Relaxed structures: Si0.375Ge0.625/Ge0.90625Sn0.09375 on Si0.25Ge0.75(110)

Each layer is strained to the substrate's lattice, and an alloy is one quasirandom cell.

Bulk Ge0.90625Sn0.09375, strained in its (110) plane (29 Ge and 3 Sn atoms), relaxed in r2SCAN+rVV10:
32
Lattice="7.9139 0 0 0 11.192 0 0 0 8.2221" pbc="T T T"
Ge 3.975 0.039 1.048
Ge 1.959 4.151 1.046
Ge 0.002 5.564 1.043
Ge 7.903 0.059 1.062
Ge 5.949 4.139 1.057
Ge 3.949 5.488 1.132
Ge 5.954 9.798 1.052
Ge 1.969 9.877 1.132
Ge 5.935 8.329 2.996
Ge 3.96 1.435 3.07
Ge 7.91 1.427 3.071
Ge 1.96 2.809 3.07
Ge 5.953 2.797 3.082
Ge 0.013 6.957 3.065
Ge 3.939 6.956 3.061
Ge 1.974 8.412 3.078
Ge 3.968 5.514 5.027
Ge 1.965 9.889 5.022
Ge 0.06 0.136 5.111
Ge 3.895 0.115 5.121
Ge 5.949 4.139 5.107
Ge 1.96 4.162 5.12
Ge 7.896 5.59 5.125
Sn 5.948 9.778 5.132
Ge 0.016 1.411 7.21
Ge 3.939 1.407 7.208
Ge 1.979 2.836 7.208
Ge 5.933 2.809 7.194
Sn 4.018 6.868 7.206
Ge 7.864 6.885 7.213
Sn 1.903 8.511 7.185
Ge 6.025 8.4 7.3

A superlattice of the two layers (98 Ge, 24 Si and 6 Sn atoms), relaxed in r2SCAN:
128
Lattice="7.9139 0 0 0 11.192 0 0 0 32.1287" pbc="T T T"
Si 3.977 0.044 0.968
Si 7.902 0.077 1.014
Ge 5.953 4.113 1.047
Ge 1.96 4.155 1.01
Ge 7.904 5.575 0.987
Ge 5.958 9.866 0.997
Ge 3.964 5.497 1.125
Ge 1.969 9.937 1.126
Ge 0.024 7.048 2.945
Ge 4.005 1.372 2.97
Ge 7.868 1.37 3.03
Ge 1.972 2.735 2.982
Si 5.943 2.78 3.031
Ge 3.936 7.046 3.007
Si 1.977 8.448 3.011
Ge 5.94 8.46 2.999
Si 5.934 4.19 4.912
Ge 7.896 5.574 4.902
Si 1.983 9.81 4.931
Si 3.954 11.147 4.919
Ge 1.982 4.168 4.954
Ge 3.979 5.594 4.979
Si 5.933 9.838 4.958
Si 0.006 11.147 4.978
Si 0.027 1.369 6.883
Ge 3.931 1.371 6.869
Si 1.952 2.747 6.882
Ge 5.965 2.77 6.857
Si 3.963 7.005 6.904
Ge 7.909 7.008 6.874
Ge 2.009 8.404 6.879
Ge 5.905 8.406 6.873
Si 0.001 0.027 8.829
Si 3.959 0.013 8.85
Ge 1.978 4.161 8.821
Ge 3.953 5.61 8.841
Ge 5.937 9.849 8.841
Ge 5.936 4.17 8.877
Ge 0.005 5.597 8.858
Ge 1.98 9.83 8.88
Ge 3.99 1.372 10.824
Ge 7.882 1.373 10.823
Ge 1.982 2.766 10.823
Si 5.933 2.789 10.841
Ge 0.03 7.035 10.833
Ge 3.928 7.034 10.831
Si 1.977 8.441 10.844
Ge 5.939 8.444 10.841
Si 5.936 4.169 12.747
Si 1.979 9.827 12.748
Ge 1.978 4.162 12.817
Ge 3.982 5.573 12.796
Ge 7.889 5.561 12.781
Si 5.935 9.844 12.785
Si 0.002 11.167 12.793
Si 3.956 11.153 12.772
Si 0.019 1.373 14.704
Ge 3.936 1.375 14.72
Si 1.951 2.732 14.738
Ge 5.963 2.77 14.701
Si 3.963 7.005 14.707
Ge 7.904 7.009 14.742
Ge 2.007 8.393 14.676
Ge 5.903 8.41 14.7
Ge 3.936 5.609 16.644
Ge 0.006 0.001 16.684
Ge 1.979 4.16 16.664
Ge 5.931 4.205 16.694
Ge 0.018 5.591 16.726
Ge 1.981 9.766 16.697
Ge 5.931 9.783 16.709
Ge 3.949 0.003 16.754
Ge 5.936 8.312 18.648
Ge 0.008 1.432 18.671
Ge 3.946 1.438 18.739
Ge 1.968 2.842 18.715
Ge 5.942 2.811 18.699
Ge 3.933 6.943 18.685
Ge 1.973 8.404 18.721
Ge 0.019 6.945 18.759
Ge 1.958 9.909 20.648
Ge 0.052 0.162 20.737
Ge 3.972 5.498 20.651
Ge 3.897 0.123 20.786
Ge 5.952 4.116 20.756
Ge 1.956 4.159 20.782
Ge 7.89 5.581 20.804
Sn 5.95 9.783 20.773
Sn 4.016 6.871 22.827
Sn 1.902 8.523 22.815
Ge 0.015 1.409 22.858
Ge 3.938 1.403 22.875
Ge 1.979 2.831 22.864
Ge 5.931 2.805 22.852
Ge 7.865 6.89 22.874
Ge 6.025 8.407 22.946
Ge 3.973 0.037 24.932
Ge 7.903 0.056 24.936
Ge 5.948 4.145 24.931
Ge 1.959 4.15 24.92
Ge 0.004 5.567 24.919
Ge 5.952 9.797 24.927
Ge 3.946 5.497 24.99
Ge 1.97 9.87 25.004
Ge 1.961 2.807 26.943
Ge 0.011 6.956 26.938
Ge 3.94 6.955 26.932
Ge 5.935 8.331 26.872
Ge 3.962 1.434 26.953
Ge 7.908 1.425 26.951
Ge 5.951 2.802 26.959
Ge 1.973 8.411 26.957
Ge 3.968 5.52 28.906
Ge 1.962 9.886 28.908
Ge 0.057 0.138 28.999
Ge 3.895 0.113 29.002
Ge 5.949 4.138 28.993
Ge 1.96 4.163 28.989
Ge 7.896 5.592 28.992
Sn 5.948 9.773 29.016
Ge 0.024 1.405 31.11
Ge 3.934 1.397 31.094
Ge 1.982 2.846 31.076
Ge 5.932 2.801 31.078
Sn 4.014 6.87 31.094
Ge 7.867 6.888 31.071
Sn 1.902 8.528 31.093
Ge 6.026 8.402 31.191
